Relaxed structures from a DFT study of CH2CC adsorbed on Si-terminated NbSi2(10-12)

They can include metastable forms and reference structures, such as a clean host or a free molecule. Learned potentials proposed many of the starting structures, and made any amorphous part.

A slab (C3H2Nb27Si60), relaxed in rev-vdW-DF2 with the first 45 atoms held:
92
Lattice="14.3393 0 0 -4.658 10.7008 0 0 0 22.5" pbc="T T F"
Si 10.837 1.617 6
Si 6.56 2.243 6.037
Si -0.275 5.184 6
Si 9.787 5.81 6.037
Si 2.952 8.751 6
Si -1.325 9.377 6.037
Si 13.782 0.504 6.487
Si 2.67 4.071 6.487
Si 5.897 7.638 6.487
Nb 8.364 0.541 6.881
Si 4.105 1.081 6.863
Nb 11.592 4.108 6.881
Si 7.332 4.648 6.863
Nb 0.479 7.674 6.881
Si 10.559 8.215 6.863
Nb 0.284 2.986 7.313
Nb 3.511 6.553 7.313
Nb 6.738 10.12 7.313
Nb 1.702 0.082 7.744
Nb 4.929 3.648 7.744
Nb 8.156 7.215 7.744
Si 9.119 3.031 7.763
Si -1.993 6.598 7.763
Si 1.234 10.165 7.763
Si 12.238 1.901 8.138
Si 1.126 5.468 8.138
Si 4.353 9.035 8.138
Si 6.803 2.023 8.588
Si 2.526 2.649 8.626
Si 10.03 5.59 8.588
Si 5.753 6.216 8.626
Si -1.082 9.157 8.588
Si 8.981 9.783 8.626
Si 9.748 0.911 9.076
Si -1.364 4.478 9.076
Si 1.863 8.045 9.076
Nb 4.331 0.947 9.47
Si 0.071 1.487 9.451
Nb 7.558 4.514 9.47
Si 3.298 5.054 9.451
Nb 10.785 8.081 9.47
Si 6.525 8.621 9.451
Nb 10.589 3.393 9.901
Nb -0.523 6.96 9.901
Nb 2.704 10.526 9.901
Nb 11.997 0.49 10.323
Si 5.088 3.426 10.323
Nb 0.902 4.066 10.315
Si 8.304 6.985 10.307
Nb 4.117 7.63 10.315
Si -2.791 10.569 10.329
Si 8.222 2.294 10.706
Si 11.445 5.859 10.698
Si 0.335 9.428 10.714
Si 2.774 2.459 11.196
Si 12.842 3.029 11.209
Si 1.715 6.636 11.168
Si 9.167 9.558 11.239
Si 4.942 10.194 11.175
Si 5.929 5.982 11.255
Si 5.703 1.299 11.69
Si 8.937 4.861 11.72
Si -2.168 8.447 11.689
Nb 0.395 1.39 12.044
Nb 6.748 8.501 12.029
Nb 3.505 4.954 12.058
Si 10.447 1.907 12.234
Si -0.698 5.555 12.16
Si 2.55 9.043 12.216
Nb 6.597 3.759 12.406
Nb 9.789 7.282 12.379
Nb 3.284 0.257 12.484
Nb 11.215 4.448 12.844
Nb 7.943 0.882 12.862
Si 1.012 3.986 12.935
Si 4.382 7.401 12.948
Nb 0.052 8.056 12.88
Si 12.04 0.201 13.021
Si 4.284 2.695 13.141
Si 7.416 6.19 13.189
Si -3.784 9.568 13.25
Si 8.929 3.29 13.624
Si 1.794 6.337 13.588
Si -2.236 6.872 13.625
Si 4.964 9.783 13.591
Si 1.004 10.463 13.612
Si -1.189 2.937 13.753
C 13.429 1.065 13.957
C 0.365 0.448 14.142
C 1.597 1.193 14.243
H 2.486 0.559 14.525
H 1.643 2.146 14.785

A slab (C3H2Nb27Si60), relaxed in rev-vdW-DF2 with the first 45 atoms held:
92
Lattice="14.3393 0 0 -4.658 10.7008 0 0 0 22.5" pbc="T T F"
Si 10.837 1.617 6
Si 6.56 2.243 6.037
Si -0.275 5.184 6
Si 9.787 5.81 6.037
Si 2.952 8.751 6
Si -1.325 9.377 6.037
Si 13.782 0.504 6.487
Si 2.67 4.071 6.487
Si 5.897 7.638 6.487
Nb 8.364 0.541 6.881
Si 4.105 1.081 6.863
Nb 11.592 4.108 6.881
Si 7.332 4.648 6.863
Nb 0.479 7.674 6.881
Si 10.559 8.215 6.863
Nb 0.284 2.986 7.313
Nb 3.511 6.553 7.313
Nb 6.738 10.12 7.313
Nb 1.702 0.082 7.744
Nb 4.929 3.648 7.744
Nb 8.156 7.215 7.744
Si 9.119 3.031 7.763
Si -1.993 6.598 7.763
Si 1.234 10.165 7.763
Si 12.238 1.901 8.138
Si 1.126 5.468 8.138
Si 4.353 9.035 8.138
Si 6.803 2.023 8.588
Si 2.526 2.649 8.626
Si 10.03 5.59 8.588
Si 5.753 6.216 8.626
Si -1.082 9.157 8.588
Si 8.981 9.783 8.626
Si 9.748 0.911 9.076
Si -1.364 4.478 9.076
Si 1.863 8.045 9.076
Nb 4.331 0.947 9.47
Si 0.071 1.487 9.451
Nb 7.558 4.514 9.47
Si 3.298 5.054 9.451
Nb 10.785 8.081 9.47
Si 6.525 8.621 9.451
Nb 10.589 3.393 9.901
Nb -0.523 6.96 9.901
Nb 2.704 10.526 9.901
Nb 11.993 0.496 10.305
Si 5.096 3.418 10.325
Nb 0.895 4.038 10.345
Si 8.322 6.997 10.332
Nb 4.119 7.623 10.306
Si -2.79 10.568 10.325
Si 8.218 2.297 10.705
Si 11.45 5.886 10.735
Si 0.346 9.409 10.706
Si 2.795 2.448 11.163
Si 12.834 3.09 11.238
Si 5.959 5.998 11.242
Si 1.712 6.609 11.182
Si 4.943 10.187 11.164
Si 9.187 9.583 11.263
Si 5.705 1.297 11.704
Si 8.96 4.911 11.712
Si -2.211 8.508 11.766
Nb 0.282 1.376 11.948
Nb 3.557 4.953 12.047
Nb 6.755 8.521 12.047
Si 10.394 1.882 12.149
Si 2.572 9.034 12.214
Si -0.612 5.414 12.307
Nb 6.602 3.768 12.406
Nb 3.289 0.277 12.471
Nb 9.797 7.364 12.45
Si 12.214 0.253 12.924
Nb 7.954 0.88 12.859
Nb 11.209 4.431 12.862
Si 4.382 7.392 12.934
Nb 0.08 8.021 12.872
Si 1.339 3.814 13.026
Si 4.269 2.675 13.186
Si 7.419 6.206 13.195
Si -3.748 9.857 13.404
Si 8.931 3.281 13.6
Si 1.861 6.333 13.598
Si -2.177 6.82 13.601
Si 4.958 9.785 13.569
Si 1.021 10.415 13.617
C 1.636 0.958 13.709
Si 12.734 2.456 13.753
C 0.957 2.171 14.041
C -0.163 2.299 15.048
H -0.275 1.376 15.642
H -0.082 3.167 15.716

A slab (C3H2Nb27Si60), relaxed in rev-vdW-DF2 with the first 45 atoms held:
92
Lattice="14.3393 0 0 -4.658 10.7008 0 0 0 22.5" pbc="T T F"
Si 10.837 1.617 6
Si 6.56 2.243 6.037
Si -0.275 5.184 6
Si 9.787 5.81 6.037
Si 2.952 8.751 6
Si -1.325 9.377 6.037
Si 13.782 0.504 6.487
Si 2.67 4.071 6.487
Si 5.897 7.638 6.487
Nb 8.364 0.541 6.881
Si 4.105 1.081 6.863
Nb 11.592 4.108 6.881
Si 7.332 4.648 6.863
Nb 0.479 7.674 6.881
Si 10.559 8.215 6.863
Nb 0.284 2.986 7.313
Nb 3.511 6.553 7.313
Nb 6.738 10.12 7.313
Nb 1.702 0.082 7.744
Nb 4.929 3.648 7.744
Nb 8.156 7.215 7.744
Si 9.119 3.031 7.763
Si -1.993 6.598 7.763
Si 1.234 10.165 7.763
Si 12.238 1.901 8.138
Si 1.126 5.468 8.138
Si 4.353 9.035 8.138
Si 6.803 2.023 8.588
Si 2.526 2.649 8.626
Si 10.03 5.59 8.588
Si 5.753 6.216 8.626
Si -1.082 9.157 8.588
Si 8.981 9.783 8.626
Si 9.748 0.911 9.076
Si -1.364 4.478 9.076
Si 1.863 8.045 9.076
Nb 4.331 0.947 9.47
Si 0.071 1.487 9.451
Nb 7.558 4.514 9.47
Si 3.298 5.054 9.451
Nb 10.785 8.081 9.47
Si 6.525 8.621 9.451
Nb 10.589 3.393 9.901
Nb -0.523 6.96 9.901
Nb 2.704 10.526 9.901
Nb 12.004 0.493 10.302
Si 5.106 3.433 10.348
Nb 0.892 4.056 10.326
Si 8.326 6.992 10.319
Si -2.806 10.552 10.317
Nb 4.118 7.608 10.376
Si 8.229 2.287 10.704
Si 11.452 5.869 10.708
Si 0.344 9.438 10.714
Si 2.77 2.414 11.148
Si 12.84 3.065 11.17
Si 5.997 6.027 11.165
Si 1.723 6.646 11.188
Si 9.19 9.568 11.234
Si 4.934 10.199 11.182
Si 5.695 1.334 11.719
Si 8.952 4.868 11.691
Si -2.179 8.448 11.704
Nb 3.528 4.898 12.014
Nb 6.783 8.549 12.018
Nb 0.293 1.368 12.05
Si 10.453 1.921 12.207
Si -0.662 5.481 12.191
Si 2.555 9.027 12.283
Nb 3.343 0.177 12.404
Nb 9.828 7.341 12.403
Nb 6.523 3.876 12.499
Si 12.249 0.3 12.928
Nb 7.955 0.921 12.886
Nb 11.187 4.459 12.87
Nb 0.078 8.017 12.856
Si 1.196 3.728 12.983
Si 4.523 7.575 13.04
Si 7.511 6.254 13.106
Si -3.705 9.749 13.2
Si 3.387 2.496 13.506
Si 12.895 2.703 13.574
Si 8.92 3.305 13.618
Si 1.559 6.061 13.562
Si -2.194 6.855 13.605
Si 5.169 9.996 13.597
Si 1.028 10.445 13.622
C 4.651 3.781 13.776
C 5.135 5.014 13.924
C 4.796 6.315 14.547
H 5.623 6.745 15.141
H 3.881 6.248 15.16

A slab (C3H2Nb27Si60), relaxed in rev-vdW-DF2 with the first 45 atoms held:
92
Lattice="14.3393 0 0 -4.658 10.7008 0 0 0 22.5" pbc="T T F"
Si 10.837 1.617 6
Si 6.56 2.243 6.037
Si -0.275 5.184 6
Si 9.787 5.81 6.037
Si 2.952 8.751 6
Si -1.325 9.377 6.037
Si 13.782 0.504 6.487
Si 2.67 4.071 6.487
Si 5.897 7.638 6.487
Nb 8.364 0.541 6.881
Si 4.105 1.081 6.863
Nb 11.592 4.108 6.881
Si 7.332 4.648 6.863
Nb 0.479 7.674 6.881
Si 10.559 8.215 6.863
Nb 0.284 2.986 7.313
Nb 3.511 6.553 7.313
Nb 6.738 10.12 7.313
Nb 1.702 0.082 7.744
Nb 4.929 3.648 7.744
Nb 8.156 7.215 7.744
Si 9.119 3.031 7.763
Si -1.993 6.598 7.763
Si 1.234 10.165 7.763
Si 12.238 1.901 8.138
Si 1.126 5.468 8.138
Si 4.353 9.035 8.138
Si 6.803 2.023 8.588
Si 2.526 2.649 8.626
Si 10.03 5.59 8.588
Si 5.753 6.216 8.626
Si -1.082 9.157 8.588
Si 8.981 9.783 8.626
Si 9.748 0.911 9.076
Si -1.364 4.478 9.076
Si 1.863 8.045 9.076
Nb 4.331 0.947 9.47
Si 0.071 1.487 9.451
Nb 7.558 4.514 9.47
Si 3.298 5.054 9.451
Nb 10.785 8.081 9.47
Si 6.525 8.621 9.451
Nb 10.589 3.393 9.901
Nb -0.523 6.96 9.901
Nb 2.704 10.526 9.901
Nb 12.008 0.489 10.331
Si 5.084 3.433 10.323
Nb 0.895 4.063 10.319
Si 8.285 6.981 10.289
Nb 4.111 7.626 10.305
Si -2.792 10.579 10.334
Si 8.225 2.308 10.705
Si 11.456 5.848 10.709
Si 0.352 9.43 10.722
Si 9.224 9.556 11.131
Si 2.734 2.464 11.237
Si 12.858 3.036 11.198
Si 5.94 6.002 11.25
Si 1.709 6.63 11.17
Si 4.953 10.175 11.155
Si -2.117 8.386 11.568
Si 5.729 1.328 11.694
Si 8.933 4.876 11.714
Nb 3.528 4.97 12.044
Nb 6.771 8.505 12.044
Nb 0.371 1.275 12.156
Si 10.437 1.94 12.2
Si 2.566 9.021 12.198
Si -0.671 5.499 12.283
Nb 9.747 7.299 12.34
Nb 6.586 3.769 12.399
Nb 3.347 0.227 12.456
Nb 7.979 0.894 12.855
Nb 11.205 4.445 12.866
Si 4.399 7.422 12.939
Nb 0.064 8.079 12.893
Si 12.243 0.261 13.003
Si 1.13 3.8 12.958
Si 4.249 2.687 13.174
Si 7.403 6.165 13.203
Si 9.51 9.561 13.524
Si 12.803 2.607 13.62
Si 8.928 3.313 13.631
Si 1.714 6.223 13.563
Si -2.376 7.015 13.583
Si 5.062 9.867 13.569
Si 1.103 10.461 13.62
C -3.164 10.57 13.649
C -2.126 9.814 14.088
C -1.818 8.579 14.804
H -0.744 8.557 15.126
H -2.406 8.363 15.715
